Relaxed crystal structures

MnTiO4 (P21/c), relaxed in HSE06:
{"group": "P2_1/c", "cell": {"a": 5.339, "b": 4.486, "c": 5.324, "beta": 114.03}, "sites": [["Mn", "2a", 0, 0, 0], ["Ti", "2d", 0.5, 0, 0.5], ["O", "4e", 0.1469, 0.2009, 0.3429], ["O", "4e", 0.3416, 0.6857, 0.6455]]}

MnTiO3 (R-3), relaxed in HSE06:
{"group": "R-3", "cell": {"a": 5.12, "c": 14.295}, "sites": [["Mn", "6c", 0, 0, 0.3594], ["Ti", "6c", 0, 0, 0.1476], ["O", "18f", 0.3196, 0.0308, 0.2435]]}

MnTiO4 (Cmmm), relaxed in HSE06:
{"group": "Cmmm", "cell": {"a": 6.306, "b": 6.371, "c": 2.902}, "sites": [["Mn", "2a", 0, 0, 0], ["Ti", "2c", 0.5, 0, 0.5], ["O", "4g", 0.3002, 0, 0], ["O", "4j", 0, 0.1894, 0.5]]}

Mn2O3 (C2/c), relaxed in HSE06:
{"group": "C2/c", "cell": {"a": 8.24, "b": 5.434, "c": 5.367, "beta": 120.91}, "sites": [["Mn", "8f", 0.0941, 0.7463, 0.0457], ["O", "4e", 0, 0.9069, 0.25], ["O", "8f", 0.1535, 0.6255, 0.7566]]}

Mn2TiO5 (Cmcm), relaxed in HSE06:
{"group": "Cmcm", "cell": {"a": 3.67, "b": 9.581, "c": 10.47}, "sites": [["Ti", "4c", 0, 0.1532, 0.25], ["Mn", "8f", 0, 0.1509, 0.5557], ["O", "4c", 0, 0.723, 0.25], ["O", "8f", 0, 0.0296, 0.1232], ["O", "8f", 0, 0.3038, 0.0673]]}

Mn2TiO5 (Cmcm), relaxed in r2SCAN+U:
{"group": "Cmcm", "cell": {"a": 3.698, "b": 9.601, "c": 10.456}, "sites": [["Ti", "4c", 0, 0.1575, 0.25], ["Mn", "8f", 0, 0.15, 0.5565], ["O", "4c", 0, 0.727, 0.25], ["O", "8f", 0, 0.0317, 0.1227], ["O", "8f", 0, 0.3041, 0.0687]]}

Mn2TiO5 (Cmc21), relaxed in HSE06:
{"group": "Cmc2_1", "cell": {"a": 3.675, "b": 9.841, "c": 10.003}, "sites": [["Ti", "4a", 0, 0.1748, 0.236], ["Mn", "4a", 0, 0.1266, 0.5449], ["Mn", "4a", 0, 0.1564, 0.9172], ["O", "4a", 0, 0.7438, 0.2499], ["O", "4a", 0, 0.0642, 0.0836], ["O", "4a", 0, 0.0357, 0.3418], ["O", "4a", 0, 0.3368, 0.0747], ["O", "4a", 0, 0.289, 0.4247]]}

MnTi3O8 (P-4m2), relaxed in HSE06:
{"group": "P-4m2", "cell": {"a": 3.737, "c": 9.471}, "sites": [["Mn", "1a", 0, 0, 0], ["Ti", "1c", 0.5, 0.5, 0.5], ["Ti", "2g", 0, 0.5, 0.2436], ["O", "2e", 0, 0, 0.1973], ["O", "2f", 0.5, 0.5, 0.2906], ["O", "2g", 0, 0.5, 0.0366], ["O", "2g", 0, 0.5, 0.454]]}

Mn2TiO5 (Cmc21), relaxed in HSE06:
{"group": "Cmc2_1", "cell": {"a": 3.734, "b": 9.552, "c": 10.163}, "sites": [["Mn", "4a", 0, 0.1777, 0.246], ["Mn", "4a", 0, 0.1506, 0.5675], ["Ti", "4a", 0, 0.13, 0.9429], ["O", "4a", 0, 0.755, 0.2847], ["O", "4a", 0, 0.0339, 0.1141], ["O", "4a", 0, 0.0457, 0.3794], ["O", "4a", 0, 0.2998, 0.0947], ["O", "4a", 0, 0.3189, 0.463]]}

Mn2TiO5 (C2/c), relaxed in HSE06:
{"group": "C2/c", "cell": {"a": 9.893, "b": 4.999, "c": 7.442, "beta": 113.41}, "sites": [["Ti", "4a", 0, 0, 0], ["Mn", "8f", 0.1252, 0.485, 0.2143], ["O", "4e", 0, 0.7984, 0.25], ["O", "8f", 0.0678, 0.3258, 0.4387], ["O", "8f", 0.1917, 0.8544, 0.6581]]}

Mn2TiO5 (P-1), relaxed in HSE06:
{"group": "P-1", "cell": {"a": 5.018, "b": 5.539, "c": 7.355, "alpha": 106.46, "beta": 96, "gamma": 115.59}, "sites": [["Mn", "1a", 0, 0, 0], ["Mn", "1b", 0, 0, 0.5], ["Mn", "2i", 0.3779, 0.7551, 0.2816], ["Ti", "2i", 0.3581, 0.7232, 0.7845], ["O", "2i", 0.0223, 0.4033, 0.1764], ["O", "2i", 0.2133, 0.9936, 0.2337], ["O", "2i", 0.2671, 0.8694, 0.5779], ["O", "2i", 0.343, 0.3793, 0.6489], ["O", "2i", 0.4041, 0.1694, 0.9638]]}
